Relaxed structures: P-6m2 MoP(10-11) on P63/mmc Tc(10-11)

4 cells of MoP(10-11) on 4 of Tc(10-11), with [1-210] along [01-1-1]; the film is strained by +2.8% and −3.2% in the plane and +0.4% along its normal. The learned potential PET-MAD placed the film on the substrate, for up to three pairs of terminations. DFT then relaxed up to 6 Å on each side of the interface, with the rest of the substrate held and the rest of the film rigid, and the same atoms of each slab alone.

The interface (24 Mo, 24 P and 48 Tc atoms), relaxed in r2SCAN+rVV10:
96
Lattice="-4.1 4.9756 0 -6.8333 -4.9756 0 0 0 38.4" pbc="T T F"
Tc -9.571 -0.155 7.458
Tc -6.838 -0.155 7.458
Tc -4.104 -0.155 7.458
Tc -1.371 -0.155 7.458
Tc -8.192 -2.411 7.724
Tc -5.459 -2.411 7.724
Tc -6.826 2.564 7.724
Tc -4.092 2.564 7.724
Tc -6.832 -3.926 9.471
Tc -8.199 1.049 9.471
Tc -5.466 1.049 9.471
Tc -2.732 1.049 9.471
Tc -9.565 -1.252 9.74
Tc -6.832 -1.252 9.74
Tc -4.099 -1.252 9.74
Tc -5.465 3.724 9.74
Tc -8.198 -2.788 11.541
Tc -5.465 -2.788 11.541
Tc -6.832 2.187 11.541
Tc -4.098 2.187 11.541
Tc -8.199 -0.125 11.899
Tc -5.466 -0.125 11.899
Tc -2.733 -0.125 11.899
Tc -4.099 4.85 11.899
Tc -6.843 -1.659 13.621
Tc -5.474 3.286 13.616
Tc -2.729 3.31 13.642
Tc -4.119 -1.676 13.651
Tc -5.465 -3.956 13.946
Tc -6.839 1.019 13.946
Tc -4.131 1.044 13.937
Tc -1.374 1.014 13.946
Tc -2.72 -0.491 15.621
Tc -5.49 -0.547 15.725
Tc -8.168 -0.492 15.771
Tc -4.097 4.437 15.752
Tc -6.807 -2.841 15.987
Tc -2.733 2.166 16.048
Tc -4.1 -2.867 16.08
Tc -5.544 2.21 16.093
Tc -4.175 0.698 17.556
Tc -9.608 0.576 17.721
Tc -1.372 0.593 17.766
Tc -8.183 -1.792 18.003
Tc -2.855 -1.518 18.016
Tc -5.429 -1.691 18.111
Tc -6.853 0.538 18.106
Tc -4.019 3.26 18.167
P -8.415 1.749 19.686
Mo -6.772 -3.324 20.035
Mo -8.837 -0.65 20.14
P -1.851 0.091 20.146
Mo -4.363 0.321 20.101
P -6.433 -0.955 20.203
Mo -6.209 2.632 20.225
P -3.793 2.663 20.419
Mo -4.689 -1.982 22.101
Mo -2.316 1.734 22.115
Mo -6.749 0.504 22.212
Mo -4.407 4.266 22.158
P -6.684 -3.342 22.437
P -8.757 -0.861 22.525
P -4.32 0.335 22.525
P -6.385 2.833 22.555
Mo -7.247 -1.8 24.25
Mo -2.806 -0.532 24.265
Mo -9.298 0.718 24.256
Mo -4.857 1.95 24.282
P -4.777 -1.925 24.57
P -6.831 0.542 24.61
P -2.389 1.805 24.58
P -4.434 4.294 24.591
Mo -5.338 -0.356 26.35
Mo -0.896 0.888 26.35
Mo -7.388 2.132 26.35
Mo -2.946 3.376 26.35
P -7.296 -1.758 26.711
P -2.854 -0.514 26.711
P -9.346 0.73 26.711
P -4.904 1.974 26.711
Mo -5.795 -2.655 28.446
Mo -7.845 -0.168 28.446
Mo -3.404 1.076 28.446
Mo -5.454 3.564 28.446
P -5.346 -0.318 28.805
P -0.905 0.926 28.805
P -7.396 2.169 28.805
P -2.955 3.413 28.805
Mo -8.26 -2.442 30.444
Mo -3.819 -1.198 30.444
Mo -10.31 0.046 30.444
Mo -5.869 1.29 30.444
P -5.829 -2.573 30.954
P -7.879 -0.086 30.954
P -3.438 1.158 30.954
P -5.488 3.646 30.954

The strained slab of P-6m2 MoP(10-11) alone (24 Mo and 24 P atoms), relaxed in r2SCAN+rVV10:
48
Lattice="-4.1 4.9756 0 -6.8333 -4.9756 0 0 0 24" pbc="T T F"
Mo -6.668 -3.387 6.639
P -6.277 -1.031 6.603
Mo -8.718 -0.899 6.639
P -1.836 0.213 6.603
Mo -4.277 0.345 6.639
P -8.328 1.457 6.603
P -3.886 2.701 6.603
Mo -6.327 2.833 6.639
Mo -4.69 -1.92 8.583
Mo -6.74 0.567 8.583
Mo -2.298 1.811 8.584
Mo -4.348 4.299 8.583
P -6.682 -3.311 8.935
P -8.732 -0.823 8.935
P -4.29 0.421 8.935
P -6.34 2.909 8.935
Mo -7.206 -1.725 10.686
Mo -2.764 -0.481 10.686
Mo -9.256 0.763 10.686
Mo -4.814 2.007 10.686
P -4.74 -1.871 11.01
P -6.79 0.616 11.01
P -2.348 1.86 11.01
P -4.398 4.348 11.01
Mo -5.288 -0.291 12.775
Mo -0.846 0.953 12.775
Mo -7.338 2.197 12.775
Mo -2.896 3.441 12.775
P -7.246 -1.694 13.135
P -2.804 -0.45 13.135
P -9.296 0.794 13.135
P -4.854 2.038 13.135
Mo -5.746 -2.591 14.87
Mo -7.796 -0.103 14.87
Mo -3.354 1.141 14.87
Mo -5.404 3.629 14.87
P -5.297 -0.254 15.229
P -0.855 0.99 15.229
P -7.347 2.234 15.229
P -2.905 3.478 15.229
Mo -8.21 -2.377 16.868
Mo -3.769 -1.133 16.868
Mo -10.26 0.111 16.868
Mo -5.819 1.355 16.868
P -5.779 -2.509 17.378
P -7.83 -0.021 17.378
P -3.388 1.223 17.378
P -5.438 3.711 17.378
